Relaxed structures from a DFT study of interstitial H in amorphous InGaZnO4

They can include metastable forms and reference structures, such as a clean host or a free molecule. Learned potentials proposed many of the starting structures, and made any amorphous part.

A periodic cell (Ga24HIn24O96Zn24, charge +1), relaxed in r2SCAN:
169
Lattice="12.9342 0 0 0 12.9342 0 0 0 12.9342" pbc="T T T"
O 1.091 1.381 0.034
O 0.45 11.285 0.096
O 12.092 3.29 0.232
O 2.014 4.381 0.243
O 11.59 8.588 0.245
In 7.744 8.751 0.264
In 10.209 11.828 0.305
O 5.345 11.281 0.414
In 10.219 4.091 0.609
O 8.235 5.244 0.797
Zn 3.853 3.762 0.884
O 0.979 6.922 0.914
O 8.835 2.551 0.964
O 10.873 6.072 0.963
Zn 7.114 3.624 1.118
O 2.672 9.552 1.11
Zn 7.079 11.453 1.273
O 10.993 0.364 1.48
Ga 1.581 10.991 1.54
Zn 2.206 1.316 1.603
Zn 12.182 1.916 1.589
O 4.607 7.52 1.592
In 4.645 9.824 1.745
O 2.772 12.394 1.79
O 9.067 8.121 1.884
Ga 10.771 8.883 1.867
Zn 12.459 6.319 2.012
In 2.509 7.625 2.012
O 6.695 9.55 1.988
Ga 8.819 6.307 2.174
O 7.936 12.799 2.181
O 10.465 10.649 2.274
O 5.659 3.942 2.367
O 3.081 2.809 2.545
In 9.398 1.349 2.695
O 10.796 3.017 2.693
O 0.478 0.99 2.787
Zn 11.972 12.285 2.913
In 5.262 5.921 2.95
O 0.444 10.923 2.982
O 5.223 0.515 3.094
O 11.822 7.964 3.131
O 3.098 5.902 3.224
Zn 4.939 2.43 3.334
O 7.222 6.58 3.251
Ga 3.714 12.432 3.363
O 0.07 5.143 3.465
Zn 7.372 8.627 3.547
In 1.923 4.16 3.619
O 9.697 5.761 3.716
O 4.135 10.653 3.674
O 2.241 8.622 3.802
Ga 6.909 12.928 3.783
O 10.425 12.917 4.137
O 7.811 1.555 4.189
In 11.269 4.206 4.305
In 0.319 9.278 4.258
In 9.635 10.928 4.364
O 7.468 11.249 4.442
Ga 0.976 1.07 4.526
H 0.275 6.372 4.564
O 2.763 0.402 4.702
O 8.973 8.87 4.727
In 10.554 7.499 4.848
Zn 7.869 5.558 4.9
O 0.979 2.845 4.974
Zn 2.552 6.684 5.068
Ga 3.294 9.633 5.1
O 5.407 5.952 5.168
O 0.582 7.041 5.247
O 6.192 8.855 5.167
O 11.499 9.76 5.195
O 5.097 2.753 5.316
O 12.827 0.104 5.643
O 2.812 4.742 5.699
Ga 6.213 10.831 5.798
O 5.951 12.853 5.762
O 11.001 2.812 5.878
O 8.04 3.94 5.93
O 11.073 5.664 5.887
Ga 4.639 4.463 5.959
O 3.53 7.997 6.008
O 1.606 10.067 6.006
In 7.116 2.016 6.089
In 10.789 0.645 6.17
Ga 5.287 7.59 6.171
In 4.153 0.901 6.26
O 4.412 10.577 6.324
Zn 7.916 8.551 6.401
O 7.972 6.635 6.521
O 10.002 11.489 6.472
Zn 1.009 11.913 6.623
In 1.485 3.425 6.902
Ga 9.588 3.508 6.852
O 10.888 8.001 7.05
Ga 11.129 9.947 7.037
O 8.966 1.695 7.136
In 12.574 6.48 7.081
O 7.247 10.155 7.282
O 2.745 12.537 7.448
O 3.293 2.434 7.565
O 5.385 4.597 7.659
Zn 9.646 6.561 7.71
Ga 1.248 9.415 7.776
O 5.858 1.63 7.913
O 12.747 10.693 7.88
Zn 8.691 11.298 7.899
O 0.66 1.825 7.992
O 0.582 4.898 7.965
O 5.649 7.672 7.998
Ga 3.735 11.059 7.981
O 9.754 4.665 8.312
O 0.69 7.79 8.255
In 6.919 6.02 8.438
O 10.995 0.486 8.5
Ga 4.827 3.056 8.483
Zn 2.198 0.995 8.734
O 2.675 9.827 8.829
O 10.23 10.224 8.761
O 8.417 7.47 8.935
O 5.224 11.339 8.946
Zn 6.106 0.102 9.042
Zn 9.165 1.22 9.039
In 6.165 9.376 9.139
O 8.017 12.597 9.122
Ga 12.314 1.603 9.267
In 11.61 11.617 9.579
Zn 0.398 4.444 9.81
O 11.772 3.217 9.916
Ga 10.073 4.005 10.051
Zn 0.143 7.551 10.093
In 9.528 8.72 10.129
O 0.058 0.104 10.23
O 4.528 3.254 10.236
O 8.959 2.591 10.306
O 7.05 5.176 10.297
O 7.765 9.871 10.335
O 2.987 0.708 10.404
O 11.227 7.548 10.5
O 1.512 3.107 10.745
O 4.91 9.492 10.907
O 0.573 5.919 11.027
O 0.761 9.175 10.979
In 2.823 9.203 11
Ga 3.173 2.387 11.11
In 7.936 11.766 11.087
O 5.96 12.703 11.145
Zn 5.887 4.116 11.351
O 10.016 5.088 11.542
O 11.094 10.804 11.474
O 2.965 11.216 11.627
Ga 4.794 11.264 11.566
Zn 7.977 6.056 11.74
In 1.513 12.697 11.703
O 9.288 0.163 11.825
O 3.155 7.247 11.961
O 9.098 7.702 11.987
Zn 8.508 1.905 12.062
Ga 10.784 6.894 12.191
Ga 12.524 9.836 12.21
O 6.489 7.404 12.295
Zn 5.462 1.177 12.363
O 6.675 2.628 12.382
Ga 1.741 6.047 12.4
Ga 0.794 3.151 12.451
Ga 4.836 6.853 12.704
O 3.827 2.029 12.813
O 4.909 5.035 12.807
O 8.401 10.719 12.923

A periodic cell (Ga24HIn24O96Zn24, charge +1), relaxed in HSE06:
169
Lattice="12.9342 0 0 0 12.9342 0 0 0 12.9342" pbc="T T T"
O 1.109 1.385 0.025
O 0.478 11.279 0.095
O 12.085 3.276 0.238
O 1.996 4.394 0.232
O 11.587 8.61 0.253
In 7.754 8.737 0.286
In 10.191 11.825 0.296
O 5.346 11.257 0.438
In 10.221 4.102 0.588
O 8.249 5.25 0.803
Zn 3.826 3.765 0.868
O 10.899 6.065 0.941
O 1.004 6.921 0.926
O 8.849 2.566 0.956
Zn 7.117 3.634 1.107
O 2.69 9.552 1.148
Zn 7.095 11.432 1.281
O 10.968 0.349 1.481
Ga 1.591 10.988 1.545
Zn 2.175 1.313 1.623
Zn 12.143 1.916 1.606
O 4.601 7.509 1.611
In 4.656 9.812 1.766
O 2.761 12.4 1.812
O 9.075 8.102 1.88
Ga 10.769 8.886 1.874
Zn 12.47 6.319 2.011
In 2.514 7.627 2.03
O 6.7 9.535 1.997
Ga 8.802 6.3 2.193
O 7.909 12.815 2.179
O 10.438 10.643 2.281
O 5.66 3.95 2.368
O 3.063 2.822 2.545
In 9.382 1.347 2.689
O 10.773 3.009 2.711
O 0.457 1 2.799
Zn 11.956 12.279 2.908
In 5.254 5.911 2.96
O 0.431 10.913 2.967
O 5.215 0.517 3.124
O 11.818 7.966 3.136
O 3.095 5.9 3.234
Zn 4.924 2.441 3.33
O 7.211 6.569 3.259
Ga 3.714 12.427 3.37
O 0.063 5.121 3.464
In 1.921 4.164 3.631
Zn 7.371 8.612 3.558
O 9.691 5.767 3.725
O 4.123 10.646 3.671
Ga 6.906 0 3.788
O 2.222 8.623 3.808
O 10.41 12.905 4.143
O 7.815 1.548 4.199
In 0.314 9.287 4.248
In 11.254 4.21 4.301
In 9.63 10.927 4.378
Ga 0.974 1.077 4.53
O 7.468 11.263 4.454
H 0.273 6.353 4.566
O 2.76 0.404 4.699
O 8.984 8.868 4.724
In 10.565 7.505 4.846
Zn 7.875 5.551 4.916
O 1.014 2.842 4.987
Zn 2.555 6.676 5.08
Ga 3.287 9.629 5.098
O 5.394 5.956 5.169
O 0.586 7.017 5.24
O 6.201 8.854 5.176
O 11.51 9.752 5.199
O 5.102 2.761 5.317
O 12.826 0.119 5.65
O 2.819 4.737 5.705
Ga 6.215 10.837 5.806
O 5.939 12.857 5.779
O 10.995 2.808 5.857
O 8.048 3.924 5.937
O 11.082 5.676 5.875
Ga 4.643 4.465 5.964
O 3.538 7.997 5.997
O 1.604 10.064 6.007
In 7.122 2.014 6.09
In 10.788 0.641 6.158
In 4.151 0.911 6.238
Ga 5.29 7.594 6.173
O 4.413 10.569 6.311
Zn 7.919 8.55 6.393
O 7.946 6.63 6.535
O 10.012 11.475 6.478
Zn 0.999 11.907 6.617
In 1.503 3.424 6.907
Ga 9.594 3.485 6.851
O 10.882 7.995 7.038
Ga 11.135 9.936 7.039
O 8.978 1.675 7.121
In 12.583 6.476 7.066
O 7.254 10.156 7.276
O 2.747 12.539 7.427
O 3.313 2.426 7.55
O 5.379 4.609 7.663
Zn 9.644 6.525 7.683
Ga 1.245 9.414 7.773
O 5.89 1.65 7.914
O 0.593 4.902 7.945
O 12.748 10.689 7.88
Zn 8.705 11.278 7.916
O 0.68 1.845 8.009
O 5.657 7.699 7.999
Ga 3.727 11.061 7.956
O 0.662 7.8 8.243
O 9.789 4.635 8.301
O 11.011 0.484 8.504
Ga 4.84 3.056 8.472
In 6.898 6.045 8.455
Zn 2.213 0.984 8.722
O 2.675 9.831 8.815
O 10.253 10.215 8.773
O 8.448 7.417 8.941
O 5.225 11.349 8.896
Zn 6.122 0.097 9.021
Zn 9.174 1.21 9.03
In 6.146 9.412 9.127
O 8.026 12.591 9.13
Ga 12.329 1.601 9.27
In 11.617 11.619 9.577
Zn 0.423 4.447 9.797
O 11.793 3.216 9.919
Ga 10.096 3.997 10.047
Zn 0.139 7.565 10.095
In 9.517 8.698 10.107
O 0.065 0.096 10.225
O 4.518 3.237 10.219
O 8.993 2.58 10.302
O 7.012 5.201 10.3
O 7.778 9.879 10.278
O 2.968 0.708 10.408
O 11.228 7.578 10.527
O 1.51 3.114 10.757
O 4.902 9.521 10.884
O 0.609 5.934 11.002
O 0.771 9.179 10.989
In 2.825 9.218 10.986
Ga 3.161 2.385 11.103
In 7.918 11.748 11.082
O 5.952 12.68 11.153
Zn 5.851 4.124 11.343
O 10.013 5.089 11.531
O 11.124 10.848 11.489
O 2.96 11.218 11.634
Ga 4.783 11.263 11.606
Zn 7.97 6.068 11.73
In 1.507 12.698 11.703
O 9.235 0.143 11.85
O 3.162 7.27 11.961
O 9.089 7.712 11.979
Zn 8.512 1.913 12.057
Ga 10.772 6.91 12.197
Ga 12.529 9.846 12.213
Zn 5.475 1.199 12.334
O 6.482 7.421 12.323
O 6.682 2.647 12.369
Ga 1.747 6.064 12.393
Ga 0.788 3.151 12.457
Ga 4.831 6.862 12.715
O 3.84 2.045 12.79
O 4.891 5.048 12.806
O 8.393 10.697 12.91

A periodic cell (Ga24HIn24O96Zn24, charge +1), relaxed in r2SCAN:
169
Lattice="12.9342 0 0 0 12.9342 0 0 0 12.9342" pbc="T T T"
O 1.073 1.393 0.039
O 0.437 11.29 0.099
O 12.058 3.291 0.215
O 2.003 4.383 0.257
O 11.596 8.6 0.262
In 7.736 8.697 0.285
In 10.187 11.807 0.307
O 5.339 11.322 0.435
In 10.184 4.116 0.61
Zn 3.851 3.765 0.891
O 10.921 6.074 0.942
O 1.006 6.942 0.908
O 8.858 2.506 0.955
O 8.286 5.173 0.954
Zn 7.138 3.607 1.147
O 2.68 9.561 1.107
Zn 7.095 11.447 1.265
O 10.991 0.345 1.472
Ga 1.574 10.992 1.54
Zn 2.194 1.323 1.601
Zn 12.158 1.919 1.573
O 4.644 7.524 1.568
In 4.646 9.847 1.749
O 2.758 12.399 1.795
O 9.063 8.101 1.904
Ga 10.765 8.87 1.878
Zn 12.483 6.335 2.003
In 2.543 7.63 2.001
O 6.693 9.55 1.978
O 7.943 12.789 2.191
Ga 8.806 6.297 2.255
O 10.445 10.639 2.278
O 5.644 3.944 2.366
O 3.071 2.811 2.551
In 9.404 1.351 2.696
O 10.799 3.023 2.708
O 0.461 0.994 2.781
Zn 11.974 12.288 2.905
In 5.277 5.923 2.953
O 0.437 10.916 2.982
O 5.219 0.523 3.094
O 11.819 7.961 3.142
O 3.118 5.915 3.222
Zn 4.928 2.436 3.334
O 7.214 6.606 3.317
Ga 3.706 12.446 3.363
O 0.083 5.165 3.464
Zn 7.368 8.647 3.544
In 1.921 4.171 3.612
O 4.134 10.668 3.678
Ga 6.906 0.008 3.78
O 9.691 5.78 3.795
O 2.253 8.626 3.794
O 10.422 12.919 4.135
O 7.805 1.572 4.194
In 11.291 4.215 4.311
In 0.321 9.267 4.254
In 9.626 10.937 4.356
O 7.456 11.261 4.447
Ga 0.962 1.081 4.518
H 0.273 6.397 4.579
O 2.753 0.417 4.7
O 8.976 8.882 4.715
In 10.566 7.509 4.889
O 0.956 2.857 4.965
Zn 7.881 5.594 4.966
Zn 2.55 6.702 5.054
Ga 3.284 9.649 5.099
O 5.405 5.967 5.193
O 6.178 8.87 5.163
O 11.5 9.719 5.216
O 5.084 2.764 5.313
O 0.584 7.068 5.257
O 12.817 0.112 5.637
O 2.788 4.751 5.677
Ga 6.196 10.863 5.801
O 5.936 12.87 5.767
O 10.984 2.817 5.874
Ga 4.609 4.47 5.946
O 11.123 5.667 5.894
O 8.002 3.983 6.018
O 3.507 8.014 6.023
O 1.598 10.08 6.004
In 7.104 2.031 6.096
In 10.781 0.652 6.167
Ga 5.262 7.616 6.17
In 4.139 0.92 6.262
O 4.401 10.587 6.329
Zn 7.896 8.594 6.352
O 9.999 11.488 6.464
O 8.026 6.695 6.601
Zn 0.996 11.924 6.621
In 1.47 3.427 6.894
Ga 9.588 3.511 6.866
Ga 11.127 9.949 7.044
O 8.957 1.697 7.132
In 12.586 6.485 7.1
O 10.853 7.999 7.106
O 7.237 10.169 7.276
O 2.727 12.556 7.446
O 3.278 2.445 7.569
O 5.316 4.613 7.652
Zn 9.662 6.569 7.837
Ga 1.25 9.428 7.778
O 5.845 1.654 7.913
O 12.744 10.701 7.884
Zn 8.681 11.316 7.891
O 0.648 1.831 7.992
O 0.612 4.909 7.976
O 5.684 7.699 7.986
Ga 3.717 11.084 7.98
O 9.808 4.649 8.321
O 0.691 7.806 8.262
In 6.882 5.981 8.359
O 10.99 0.494 8.499
Ga 4.807 3.071 8.5
Zn 2.188 1.012 8.743
O 2.677 9.84 8.834
O 10.226 10.246 8.751
O 5.213 11.371 8.931
Zn 9.158 1.224 9.037
Zn 6.096 0.133 9.053
In 6.123 9.415 9.136
O 8.003 12.61 9.118
O 8.458 7.228 9.245
Ga 12.308 1.61 9.272
In 11.609 11.63 9.582
Zn 0.42 4.445 9.814
O 11.792 3.221 9.943
Ga 10.091 3.998 10.067
Zn 0.164 7.555 10.105
In 9.575 8.774 10.142
O 0.048 0.114 10.238
O 6.968 5.087 10.189
O 8.981 2.582 10.319
O 4.534 3.229 10.258
O 7.783 9.878 10.252
O 2.972 0.704 10.411
O 11.248 7.563 10.51
O 1.517 3.11 10.76
O 4.91 9.531 10.918
O 0.596 5.923 11.027
O 0.766 9.188 10.984
In 2.825 9.216 11.019
Ga 3.17 2.378 11.13
In 7.919 11.751 11.075
O 5.955 12.713 11.148
Zn 8.024 6.294 11.221
Zn 5.9 4.106 11.386
O 9.971 5.126 11.517
O 11.079 10.778 11.457
Ga 4.777 11.296 11.592
O 2.953 11.228 11.651
In 1.497 12.707 11.714
O 9.278 0.134 11.818
O 3.175 7.255 11.954
O 9.13 7.756 11.993
Zn 8.517 1.888 12.067
Ga 10.786 6.889 12.192
O 6.507 7.404 12.192
Ga 12.52 9.835 12.214
Zn 5.466 1.177 12.394
O 6.683 2.619 12.41
Ga 1.762 6.05 12.402
Ga 0.772 3.166 12.454
Ga 4.869 6.85 12.676
O 3.82 2.019 12.834
O 4.899 5.036 12.806
O 8.379 10.683 12.901

A periodic cell (Ga24HIn24O96Zn24, charge +1), relaxed in HSE06:
169
Lattice="12.9342 0 0 0 12.9342 0 0 0 12.9342" pbc="T T T"
O 1.094 1.396 0.029
O 0.468 11.286 0.101
O 12.05 3.274 0.218
O 1.985 4.396 0.241
O 11.592 8.624 0.267
In 7.749 8.689 0.3
In 10.176 11.806 0.298
O 5.342 11.293 0.454
In 10.189 4.126 0.596
Zn 3.823 3.77 0.874
O 10.956 6.064 0.912
O 1.031 6.941 0.919
O 8.874 2.518 0.95
O 8.307 5.174 0.97
Zn 7.143 3.618 1.138
O 2.698 9.563 1.145
Zn 7.109 11.427 1.273
O 10.969 0.331 1.475
Ga 1.585 10.991 1.548
Zn 2.165 1.322 1.621
Zn 12.123 1.919 1.591
O 4.636 7.514 1.588
In 4.657 9.834 1.767
O 2.749 12.407 1.817
O 9.071 8.081 1.897
Ga 10.763 8.873 1.883
Zn 12.496 6.334 2
In 2.547 7.633 2.018
O 6.698 9.532 1.985
O 7.916 12.806 2.189
Ga 8.788 6.293 2.279
O 10.421 10.632 2.29
O 5.648 3.954 2.369
O 3.053 2.826 2.55
In 9.389 1.348 2.69
O 10.777 3.014 2.728
O 0.443 1.003 2.793
Zn 11.959 12.282 2.902
In 5.267 5.915 2.963
O 0.425 10.908 2.971
O 5.212 0.527 3.125
O 11.817 7.962 3.143
O 3.114 5.913 3.231
Zn 4.914 2.448 3.33
O 7.201 6.595 3.326
Ga 3.707 12.442 3.37
O 0.075 5.141 3.462
In 1.918 4.176 3.627
Zn 7.365 8.634 3.555
O 4.123 10.662 3.674
Ga 6.903 0.013 3.785
O 9.686 5.789 3.808
O 2.235 8.628 3.8
O 10.407 12.907 4.142
O 7.809 1.562 4.205
In 0.316 9.273 4.243
In 11.274 4.219 4.309
In 9.617 10.935 4.369
Ga 0.962 1.087 4.523
O 7.455 11.273 4.458
H 0.27 6.382 4.578
O 2.751 0.418 4.699
O 8.986 8.88 4.714
In 10.579 7.518 4.889
O 0.99 2.852 4.981
Zn 7.884 5.587 4.983
Zn 2.551 6.694 5.067
Ga 3.276 9.646 5.096
O 5.389 5.972 5.195
O 0.588 7.046 5.249
O 6.186 8.869 5.172
O 11.513 9.696 5.225
O 5.089 2.77 5.314
O 12.815 0.126 5.644
O 2.795 4.745 5.684
Ga 6.198 10.868 5.811
O 5.926 12.871 5.786
O 10.98 2.814 5.859
O 11.133 5.681 5.881
O 8.015 3.962 6.012
Ga 4.612 4.471 5.95
O 3.513 8.015 6.011
O 1.597 10.078 6.003
In 7.111 2.029 6.096
In 10.781 0.649 6.156
In 4.138 0.927 6.241
Ga 5.262 7.622 6.171
Zn 7.9 8.59 6.346
O 4.402 10.578 6.314
O 10.012 11.471 6.468
O 7.991 6.686 6.617
Zn 0.988 11.919 6.615
In 1.488 3.424 6.901
Ga 9.592 3.49 6.865
Ga 11.131 9.935 7.05
O 8.969 1.679 7.12
In 12.594 6.479 7.084
O 10.835 7.991 7.103
O 7.246 10.171 7.27
O 2.731 12.554 7.427
O 3.298 2.435 7.554
O 5.314 4.621 7.653
Zn 9.648 6.539 7.817
Ga 1.247 9.427 7.772
O 5.878 1.671 7.915
O 12.744 10.697 7.884
Zn 8.695 11.299 7.907
O 0.668 1.848 8.008
O 0.622 4.912 7.956
O 5.677 7.726 7.988
Ga 3.713 11.081 7.956
O 0.659 7.816 8.247
O 9.831 4.627 8.311
In 6.848 6.012 8.379
O 11.007 0.492 8.502
Ga 4.821 3.068 8.489
Zn 2.204 0.998 8.73
O 2.675 9.843 8.819
O 10.247 10.238 8.767
O 5.217 11.376 8.882
Zn 6.113 0.124 9.03
Zn 9.168 1.214 9.03
In 6.116 9.444 9.125
O 8.014 12.602 9.127
O 8.464 7.209 9.238
Ga 12.322 1.61 9.276
In 11.618 11.632 9.579
Zn 0.442 4.45 9.802
O 11.807 3.223 9.939
Ga 10.109 3.993 10.062
Zn 0.158 7.572 10.104
In 9.562 8.752 10.12
O 0.056 0.107 10.234
O 4.522 3.215 10.241
O 6.928 5.12 10.192
O 7.792 9.886 10.216
O 9.011 2.573 10.314
O 2.955 0.705 10.414
O 11.246 7.586 10.526
O 1.512 3.115 10.768
O 4.904 9.555 10.891
O 0.632 5.94 11
O 0.777 9.19 10.995
In 2.829 9.228 11.001
Ga 3.157 2.378 11.121
In 7.905 11.737 11.074
Zn 8.018 6.296 11.223
O 5.948 12.691 11.155
Zn 5.865 4.115 11.378
O 9.966 5.126 11.506
O 11.113 10.827 11.474
Ga 4.772 11.29 11.624
O 2.951 11.228 11.654
In 1.495 12.706 11.713
O 9.232 0.119 11.843
O 3.182 7.277 11.954
O 9.122 7.765 11.983
Zn 8.523 1.897 12.062
Ga 10.775 6.902 12.192
O 6.502 7.42 12.225
Ga 12.528 9.847 12.219
Zn 5.478 1.203 12.357
O 6.692 2.641 12.397
Ga 1.767 6.068 12.393
Ga 0.766 3.163 12.459
Ga 4.864 6.86 12.688
O 3.834 2.038 12.809
O 4.881 5.05 12.805
O 8.378 10.667 12.894

A periodic cell (Ga24HIn24O96Zn24, charge +1), relaxed in r2SCAN:
169
Lattice="12.9342 0 0 0 12.9342 0 0 0 12.9342" pbc="T T T"
O 1.062 1.427 0.032
O 11.537 8.563 0.138
O 0.401 11.3 0.092
O 12.046 3.275 0.192
O 1.959 4.452 0.257
In 7.727 8.753 0.297
In 10.166 11.815 0.303
O 5.327 11.296 0.458
In 10.208 4.105 0.664
O 8.218 5.271 0.811
Zn 3.823 3.814 0.852
O 10.896 6.08 0.895
O 0.94 7.018 0.873
O 8.807 2.566 0.965
Zn 7.095 3.632 1.094
O 2.665 9.576 1.092
Zn 7.066 11.454 1.318
O 10.962 0.349 1.471
Zn 12.165 1.887 1.534
O 4.577 7.537 1.535
Ga 1.569 11.005 1.525
Zn 2.18 1.34 1.6
Ga 10.785 8.851 1.817
In 4.643 9.818 1.776
O 2.744 12.423 1.763
O 9.075 8.12 1.874
Zn 12.458 6.332 1.97
In 2.484 7.651 1.993
O 6.703 9.549 2.016
Ga 8.75 6.332 2.216
O 7.902 12.828 2.203
O 5.609 3.953 2.288
O 10.463 10.617 2.252
O 3.057 2.829 2.519
In 9.381 1.347 2.696
O 10.786 3.019 2.673
O 0.444 0.977 2.766
In 5.219 5.934 2.885
Zn 11.956 12.271 2.905
O 0.434 10.908 2.971
O 5.215 0.539 3.093
O 11.827 7.967 3.105
O 3.048 5.907 3.15
O 7.171 6.63 3.246
Zn 4.916 2.45 3.301
Ga 3.701 12.454 3.333
O 0.054 5.155 3.41
In 1.895 4.173 3.593
O 9.65 5.775 3.733
Zn 7.328 8.676 3.662
O 4.114 10.69 3.656
Ga 6.895 0.018 3.838
O 2.306 8.629 3.803
O 10.417 12.908 4.132
O 7.825 1.588 4.213
In 11.278 4.211 4.275
In 0.363 9.266 4.258
In 9.634 10.898 4.377
O 7.507 11.252 4.441
Ga 0.955 1.077 4.502
H 0.319 6.388 4.504
O 2.748 0.435 4.669
O 0.914 2.856 4.936
Zn 7.743 5.63 4.927
In 10.558 7.489 4.852
O 8.93 8.82 4.896
O 5.285 5.902 5.023
Zn 2.654 6.699 5.033
O 5.975 8.97 5.039
Ga 3.413 9.581 5.112
O 0.644 7.052 5.185
O 11.5 9.702 5.191
O 5.106 2.758 5.287
O 12.819 0.106 5.631
O 2.76 4.722 5.653
O 5.974 12.849 5.725
O 11.144 5.663 5.831
Ga 6.221 10.773 5.773
O 11.009 2.848 5.876
Ga 4.594 4.463 5.91
O 8.072 4.065 5.988
O 3.639 7.954 6.03
O 1.631 10.036 6.003
In 7.138 2.12 6.092
In 10.784 0.677 6.154
In 4.173 0.889 6.212
Ga 5.465 7.569 6.174
O 4.396 10.649 6.332
O 7.288 6.797 6.432
O 10.015 11.492 6.466
Zn 1.014 11.887 6.564
Zn 8.199 8.49 6.781
In 1.461 3.413 6.865
Ga 9.642 3.621 6.863
In 12.656 6.471 6.999
Ga 11.137 9.939 7.033
O 8.977 1.8 7.146
O 10.912 7.982 7.099
O 7.223 10.146 7.285
O 2.712 12.566 7.412
O 3.28 2.424 7.519
O 5.335 4.626 7.613
Ga 1.251 9.409 7.762
O 5.86 1.66 7.877
O 12.735 10.684 7.87
Zn 8.651 11.335 7.851
O 0.64 1.843 7.992
O 0.591 4.893 7.958
Ga 3.693 11.098 7.969
O 5.514 7.747 8.129
O 0.695 7.782 8.244
Ga 4.802 3.079 8.428
O 9.857 4.738 8.374
In 6.849 6.123 8.434
Zn 10.117 6.665 8.407
O 10.976 0.501 8.479
Zn 2.198 1.014 8.696
O 8.476 7.657 8.674
O 10.195 10.254 8.742
O 2.642 9.873 8.842
Zn 6.082 0.137 9.02
Zn 9.141 1.23 9.012
O 5.159 11.406 8.964
O 7.989 12.614 9.113
In 6.042 9.453 9.155
Ga 12.297 1.606 9.26
In 11.589 11.631 9.551
Zn 0.378 4.479 9.801
O 11.781 3.21 9.95
Ga 10.082 3.966 10.087
Zn 0.049 7.574 10.052
O 0.003 0.116 10.25
O 4.54 3.254 10.191
O 11.048 7.389 10.223
In 9.449 8.868 10.17
O 8.939 2.585 10.299
O 7.075 5.254 10.259
O 7.667 9.917 10.342
O 2.932 0.751 10.393
O 1.518 3.198 10.756
O 0.685 9.178 10.937
In 2.765 9.246 10.992
O 4.849 9.545 10.964
Ga 3.161 2.432 11.078
O 0.422 5.961 11.059
In 7.866 11.81 11.099
O 5.908 12.736 11.164
Zn 5.879 4.168 11.286
O 11.026 10.765 11.427
O 9.966 5.081 11.545
O 2.904 11.256 11.65
Ga 4.737 11.305 11.633
In 1.475 12.745 11.704
O 9.257 0.168 11.831
Zn 7.936 6.057 11.798
O 3.103 7.271 11.899
O 9.086 7.73 11.932
Zn 8.501 1.918 12.066
Ga 10.749 6.839 12.094
Ga 12.492 9.864 12.196
Zn 5.448 1.253 12.334
O 6.677 2.689 12.329
O 6.477 7.421 12.292
Ga 1.675 6.103 12.377
Ga 0.771 3.202 12.45
Ga 4.793 6.894 12.645
O 4.865 5.073 12.721
O 3.805 2.086 12.783
O 8.362 10.724 12.916
